Relaxed structures: GaLa on amorphous ZrO2

The learned potential PET-MAD made the oxide and the electrode by melting and quenching. DFT then relaxed the atoms toward forces of 0.1 eV/Å.

A periodic stack of oxide and electrode (Ga22La21O84Zr42), relaxed in r2SCAN:
169
Lattice="10.5 0 0 0 10.5 0 0 0 25.3125" pbc="T T T"
O 0.277 8.079 0.036
O 8.926 0.017 0.072
Zr 5.951 4.898 0.097
Zr 4.274 10.062 0.236
Zr 7.586 1.649 0.332
O 0.195 5.091 0.462
Zr 3.463 2.71 0.707
O 2.373 0.041 0.95
O 5.266 1.395 0.991
O 7.225 3.613 0.963
O 6.317 9.263 1.011
O 3.705 8.134 1.15
O 6.169 6.635 1.266
O 4.413 4.406 1.446
Zr 10.107 6.672 1.38
O 9.483 2.446 1.456
O 1.545 2.514 1.452
O 0.21 9.984 1.986
O 7.524 1.112 2.369
O 4.293 10.011 2.439
O 9.033 5.265 2.525
Zr 5.265 8.024 2.518
Zr 2.251 9.137 2.472
Zr 8.634 9.822 2.461
O 1.136 7.33 2.838
O 8.833 7.805 2.761
Zr 8.219 3.446 2.86
O 3.808 2.376 2.998
Zr 5.521 0.966 3.096
Zr 0.416 1.496 3.096
Zr 4.544 4.322 3.516
O 6.661 9.459 3.636
O 6.322 2.944 3.688
O 5.483 6.276 3.863
O 3.481 8.121 3.911
O 1.894 0.033 3.978
O 9.706 2.842 4.111
O 2.804 4.997 4.099
Zr 8.872 6.267 4.319
O 9.385 10.304 4.293
O 7.809 4.628 4.712
Zr 1.941 6.687 4.679
O 4.519 0.538 4.878
Zr 2.855 1.903 4.933
O 0.118 5.8 5.14
O 4.537 3.366 5.425
O 7.763 7.463 5.539
Zr 7.518 9.648 5.59
Zr 3.611 9.363 5.665
Zr 5.77 6.769 5.815
Zr 0.424 10.31 5.825
Zr 6.696 3.126 5.854
O 1.572 8.457 5.884
O 7.163 1.094 5.97
Zr 10.482 3.152 6.007
O 3.68 6.824 6.192
O 5.606 8.84 6.253
O 1.987 3.165 6.387
O 2.404 0.416 6.463
O 6.12 5.056 6.771
O 9.191 9.569 6.829
O 8.465 3.275 6.987
O 10.474 1.438 7.103
La 3.667 4.551 7.337
La 8.457 1.141 8.268
La 2.401 7.78 8.347
La 9.374 7.827 8.487
La 2.102 1.453 8.561
La 7.496 4.815 8.726
La 5.557 8.861 8.783
Ga 5.413 2.507 9.01
Ga 0.569 4.974 9.294
Ga 4.73 6.093 10.042
Ga 0.638 9.697 10.159
Ga 3.297 9.747 10.499
Ga 10.404 1.975 10.785
Ga 5.333 0.82 10.858
Ga 7.084 7.103 11.049
La 3.155 3.44 11.058
Ga 9.354 5.816 11.116
La 8.705 9.873 11.884
La 1.766 7.012 11.993
La 7.202 3.216 12.107
Ga 5.087 5.611 12.499
La 1.907 0.272 12.964
La 5.284 9.056 13.024
Ga 10.19 4.623 13.131
Ga 9.97 2.069 13.294
Ga 4.829 1.706 13.563
La 7.934 6.76 14.135
Ga 0.09 8.469 14.18
La 2.693 3.79 14.318
Ga 7.455 1.038 14.355
Ga 4.574 6.574 14.696
Ga 5.849 4.191 14.988
Ga 0.442 5.96 15.148
Ga 10.146 0.264 15.19
Ga 2.535 8.214 15.153
Ga 3.755 0.176 15.422
La 9.09 3.441 15.923
Ga 7.916 9.783 16.169
La 5.778 1.695 17.042
La 3.139 5.305 16.995
La 1.698 1.562 17.35
La 5.157 8.493 17.256
La 0.018 7.948 17.471
O 10.262 2.963 17.994
O 1.465 6.362 18.57
O 9.281 5.969 18.693
O 3.208 8.627 18.83
O 7.669 1.671 18.911
O 5.206 3.073 18.907
O 6.855 7.91 18.903
O 0.625 0.239 19.091
Zr 0.304 4.661 19.143
Zr 7.642 9.903 19.076
O 5.538 10.318 19.102
O 3.057 1.579 19.333
O 3.982 5.408 19.357
Zr 9.652 1.671 19.564
O 9.306 8.487 19.797
Zr 2.865 6.938 19.942
Zr 3.737 10.275 19.948
Zr 3.426 3.447 20.026
Zr 6.811 3.176 20.055
Zr 8.064 6.841 20.07
O 9.239 3.611 20.445
O 7.093 5.082 20.645
O 1.635 4.739 20.724
Zr 0.148 9.668 20.786
O 1.36 7.884 21.07
O 4.093 8.524 21.277
O 7.55 10.203 21.298
O 5.148 3.672 21.446
O 9.997 1.045 21.528
O 2.109 10.276 21.451
O 6.455 7.371 21.552
O 4.722 0.611 21.768
O 7.337 2.35 21.872
O 2.795 2.837 22.019
O 3.528 6.115 22.145
O 9.079 6.215 22.051
Zr 5.944 9.272 22.131
Zr 5.634 5.645 22.174
Zr 8.696 4.024 22.436
Zr 2.586 8.128 22.693
Zr 1.93 4.751 22.835
Zr 2.295 1.109 22.921
Zr 5.401 2.196 22.936
Zr 8.592 0.435 22.987
O 10.206 9.37 22.965
O 0.066 4.103 23.184
O 7.016 4.606 23.406
O 1.253 6.675 23.363
O 7.754 8.815 23.427
Zr 9.718 7.43 23.516
O 6.674 0.864 23.899
O 5.056 8.991 23.938
O 2.355 9.596 24.01
O 0.737 1.314 24.149
O 8.824 2.46 24.087
O 5.516 6.443 24.076
O 3.806 1.27 24.267
O 4.854 3.533 24.382
O 2.245 3.662 24.562
Zr 6.706 7.897 24.925
O 8.537 6.86 25.094
Zr 0.224 3.186 25.231
Zr 0.558 10.062 25.23

A periodic stack of oxide and electrode (Ga22La21O84Zr42), relaxed in r2SCAN:
169
Lattice="10.5 0 0 0 10.5 0 0 0 25.677" pbc="T T T"
Zr 8.086 9.315 0.107
O 4.604 10.019 0.13
Zr 6.44 6.307 0.165
Zr 3.699 8.232 0.316
O 0.051 0.725 0.353
Zr 1.228 5.44 0.354
O 5.585 1.761 0.5
Zr 1.609 2.017 0.551
O 8.941 4.172 0.552
Zr 7.508 2.598 0.715
O 6.127 4.29 0.878
O 4.578 6.501 1.06
O 6.577 8.411 1.107
O 7.83 0.562 1.199
O 1.82 7.3 1.173
Zr 4.382 3.446 1.479
O 2.19 3.902 1.453
O 7.903 6.355 1.552
O 3.264 1.302 1.722
O 9.19 8.966 1.946
Zr 5.205 0.173 2.09
Zr 9.713 0.558 2.29
O 0.392 5.508 2.277
O 3.967 8.825 2.327
O 8.58 2.612 2.495
O 0.85 1.937 2.583
Zr 8.928 4.885 2.57
Zr 0.526 7.758 2.741
O 0.914 9.777 2.845
O 5.459 2.327 2.864
Zr 7.565 7.935 3.014
O 3.799 4.772 3.123
Zr 4.032 6.825 3.187
O 6.024 6.637 3.421
O 6.632 9.797 3.41
Zr 2.331 0.613 3.544
Zr 1.551 3.985 3.537
O 9.322 6.969 3.648
O 2.064 7.349 3.985
O 4.274 0.357 4.094
O 7.503 4.463 4.073
O 10.103 3.895 4.216
O 9.318 0.764 4.296
O 2.755 2.535 4.254
Zr 8.347 2.597 4.604
Zr 4.78 2.534 4.81
O 7.265 7.978 5.202
O 6.672 1.583 5.262
O 1.773 4.952 5.3
Zr 6.324 5.794 5.343
O 4.338 6.739 5.328
O 1.563 0.207 5.445
Zr 6.608 10.012 5.476
O 5.441 4.08 5.979
Zr 2.376 6.798 6.039
Zr 10.214 0.589 6.342
O 9.354 2.446 6.386
O 4.066 1.707 6.509
O 8.175 5.649 6.474
O 0.254 7.156 6.571
O 8.431 9.95 6.56
La 10.464 4.595 6.707
Zr 8.773 7.696 6.694
O 5.146 9.662 6.737
Zr 3.075 10.476 6.896
O 2.738 8.434 7.197
La 4.423 3.06 8.29
La 4.901 7.907 8.35
Ga 0.957 0.763 8.748
La 7.386 5.043 8.666
Ga 2.561 5.425 8.692
La 0.983 8.075 8.973
La 8.393 0.298 9.268
Ga 8.42 7.699 9.322
Ga 3.274 0.267 9.722
La 1.053 3.372 10.496
Ga 6.455 2.691 10.63
Ga 6.565 7.549 11.068
Ga 3.335 8.603 11.236
La 4.035 5.527 11.415
Ga 3.917 2.095 11.472
Ga 9.151 8.681 11.549
Ga 8.676 2.2 11.807
La 8.612 5.421 11.928
La 1.032 0.247 12.042
Ga 1.09 7.612 12.158
La 5.858 10.114 12.477
Ga 1.246 5.263 13.174
Ga 8.747 0.227 13.497
La 6.079 2.908 13.8
Ga 5.858 6.481 13.769
La 2.688 2.526 14.33
La 9.742 3.122 14.59
La 9.679 7.777 14.565
La 2.982 8.497 14.691
Ga 3.629 5.423 14.804
Ga 7.779 5.312 15.123
Ga 0.635 0.277 15.187
Ga 1.12 5.292 15.697
Ga 6.658 7.574 15.917
Ga 4.858 0.871 15.986
La 7.922 10.37 16.455
La 5.55 4.392 17.024
Ga 4.847 8.926 17.071
Ga 0.531 9.142 17.112
La 9.219 6.658 17.698
La 2.411 6.635 18.019
La 1.83 2.552 18.094
O 4.131 3.098 18.434
O 7.262 0.149 18.718
O 6.896 2.9 18.669
Zr 5.508 1.265 18.782
O 4.551 5.997 19.163
O 7.932 7.8 19.416
O 8.902 5.198 19.725
O 10.297 3.035 19.808
O 2.214 4.455 19.756
Zr 4.57 8.131 19.824
O 0.636 6.809 19.93
O 4.623 10.199 19.925
O 2.057 1.437 20.095
Zr 8.135 3.295 20.109
Zr 4.214 4.256 20.183
Zr 8.235 9.721 20.22
O 10.25 9.976 20.323
Zr 1.296 8.611 20.541
O 4.922 2.258 20.669
O 8.624 1.37 20.816
Zr 0.426 4.894 20.763
O 6.498 4.692 20.863
Zr 7.71 6.505 20.922
Zr 0.274 1.383 21.198
Zr 3.601 0.738 21.409
O 5.913 7.484 21.441
O 3.243 8.033 21.412
O 6.921 10.235 21.682
O 8.384 8.169 21.962
O 1.719 10.415 22.068
O 0.514 3.271 22.34
O 8.056 3.268 22.309
O 4.18 4.601 22.323
O 1.71 5.529 22.271
O 9.257 5.628 22.289
O 0.728 8.055 22.618
O 3.238 2.134 22.813
Zr 6.087 3.997 22.809
Zr 7.856 1.197 22.873
O 9.885 0.656 23.008
O 4.573 10.203 22.982
Zr 2.69 7.148 23.129
Zr 6.134 8.767 23.07
Zr 2.383 3.852 23.39
O 5.965 2.128 23.45
Zr 9.501 7.367 23.479
Zr 9.333 4.077 24.043
Zr 0.877 10.061 24.018
O 7.075 5.044 24.163
O 4.769 7.568 24.225
O 7.168 10.243 24.223
Zr 4.405 1.166 24.534
O 7.527 7.644 24.453
O 2.276 8.558 24.544
O 8.429 2.325 24.623
O 2.674 5.635 24.641
O 2.313 0.732 24.803
O 10.188 5.919 24.767
O 9.87 8.874 24.82
O 0.816 3.552 24.897
O 3.533 3.025 25.191

A periodic stack of oxide and electrode (Ga22La21O84Zr42), relaxed in r2SCAN:
169
Lattice="10.5 0 0 0 10.5 0 0 0 25.2215" pbc="T T T"
Zr 6.348 5.332 0.45
Zr 2.867 7.076 0.369
Zr 8.244 8.735 0.385
O 4.141 8.695 0.55
Zr 9.233 3.66 0.623
O 7.889 1.983 0.698
O 1.993 0.248 0.818
O 0.5 2.404 0.807
O 4.364 5.85 0.899
Zr 5.726 1.923 1.041
O 1.156 8.038 1.066
O 6.646 7.413 1.194
O 9.82 10.19 1.277
O 4.613 0.37 1.649
O 0.139 4.655 1.737
O 9.121 7.401 1.702
O 5.53 3.799 1.777
O 7.939 4.903 1.838
O 7.259 9.841 1.787
O 2.696 3.615 1.955
Zr 5.358 9.062 2.194
Zr 1.155 9.707 2.287
Zr 0.321 6.5 2.362
Zr 8.678 0.905 2.543
O 2.491 6.57 2.652
O 9.134 2.86 2.829
Zr 1.026 2.915 2.88
Zr 4.309 5.318 2.896
Zr 7.513 6.663 3.038
O 6.674 1.633 3.059
O 2.951 9.346 3.329
O 0.314 0.866 3.379
Zr 6.997 3.698 3.401
O 5.317 7.368 3.544
O 0.556 8.293 3.784
O 9.746 6.078 4.069
O 2.579 1.96 4.212
O 4.937 3.833 4.172
O 1.406 4.349 4.236
O 5.417 9.966 4.171
O 8.535 0.394 4.535
O 7.268 5.319 4.62
Zr 2.534 7.55 4.56
O 7.768 8.047 4.633
Zr 3.402 0.208 4.873
O 3.507 5.802 4.989
Zr 6.606 0.918 5.156
Zr 3.233 3.624 5.297
O 7.103 2.874 5.365
Zr 9.671 7.816 5.389
Zr 5.859 8.201 5.546
Zr 10.318 0.812 5.589
Zr 0.143 4.906 5.791
O 4.656 1.373 5.948
O 10.346 2.8 5.867
O 3.78 8.581 5.873
O 1.673 10.383 5.858
O 1.212 7.064 6.022
Zr 6.535 4.582 6.439
O 6.613 9.812 6.538
O 9.786 9.456 6.581
O 9.243 6.348 6.692
O 5.847 6.568 6.739
O 1.892 4.391 6.814
O 4.628 3.999 6.891
La 3.491 6.013 7.59
La 1.455 9.304 8.017
La 4.765 1.964 8.34
La 0.385 3.072 8.341
La 8.146 10.198 8.323
Ga 7.635 3.249 8.708
La 8.722 6.145 8.934
Ga 2.355 1.419 9.89
Ga 1.411 6.128 9.993
Ga 10.456 0.575 10.287
Ga 5.835 4.371 10.332
Ga 9.948 8.59 10.436
Ga 3.147 4.026 10.466
Ga 5.265 10.102 10.477
Ga 7.238 8.312 10.619
La 7.643 1.609 11.341
La 4.527 6.882 11.671
La 0.478 3.111 11.917
La 2.307 9.715 12.009
Ga 0.512 6.974 12.209
La 7.9 5.506 12.475
La 4.729 2.297 12.591
Ga 5.431 9.667 12.991
La 8.731 9.151 13.349
La 2.307 4.56 13.942
Ga 7.516 3.014 14.193
Ga 2.024 7.64 14.332
Ga 2.301 1.391 14.411
Ga 10.005 1.433 14.436
Ga 6.211 7.54 14.399
Ga 5.568 4.894 14.494
Ga 10.064 6.571 14.559
Ga 6.427 0.765 14.697
Ga 9.744 3.981 15.258
Ga 4.123 6.462 15.747
La 4.118 9.476 15.958
Ga 7.337 9.313 16.232
La 0.342 9.494 16.406
La 7.809 6.359 16.789
La 4.665 2.95 16.866
La 1.36 5.852 16.992
La 8.002 1.755 17.186
La 1.076 2.141 17.206
O 4.521 9.051 18.42
O 4.281 5.011 18.48
O 10.289 8.831 18.497
O 1.044 4.057 18.587
O 7.873 4.771 18.551
O 3.152 2.225 18.923
O 9.613 2.209 18.853
O 6.132 6.946 18.922
Zr 3.923 7.123 18.982
O 6.233 2.855 19.068
Zr 3.223 0.14 19.154
Zr 6.407 9.047 19.194
O 7.866 0.16 19.319
Zr 9.636 4.321 19.366
O 2.126 6.282 19.411
Zr 10.067 0.183 19.609
Zr 2.81 4.072 19.701
Zr 6.124 4.922 19.653
Zr 0.386 7.478 19.91
O 5.218 0.235 20.093
O 2.093 9.294 20.189
Zr 6.679 1.457 20.477
O 9.643 6.033 20.641
O 4.458 4.362 20.934
O 9.874 9.05 20.988
O 0.536 1.184 21.058
O 4.185 7.661 21.055
O 6.835 8.478 21.235
O 9.115 3.555 21.273
O 1.656 4.08 21.369
O 6.866 5.242 21.526
O 1.297 7.217 21.846
O 7.811 0.568 22.065
O 6.256 2.564 22.136
Zr 2.549 8.787 22.137
Zr 0.251 2.741 22.218
Zr 8.483 9.058 22.391
Zr 8.774 5.439 22.513
Zr 5.489 7.896 22.735
Zr 5.307 4.286 22.802
Zr 1.858 5.569 22.906
O 4.321 9.544 23.034
O 9.019 7.257 23.154
O 0.064 4.692 23.26
O 3.402 4.262 23.482
O 3.153 7.223 23.565
Zr 7.369 1.727 23.682
O 1.541 2.122 23.728
O 5.738 6.088 23.736
O 1.833 9.969 23.652
O 9.447 2.152 23.859
O 6.962 8.655 23.959
O 9.283 9.909 24.117
O 6.101 3.413 24.535
O 8.226 4.845 24.514
O 5.954 0.66 24.575
Zr 0.39 0.628 24.677
Zr 3.758 0.027 24.818
O 1.783 5.453 25.004
O 3.888 2.059 25.133
Zr 2.398 3.377 25.177
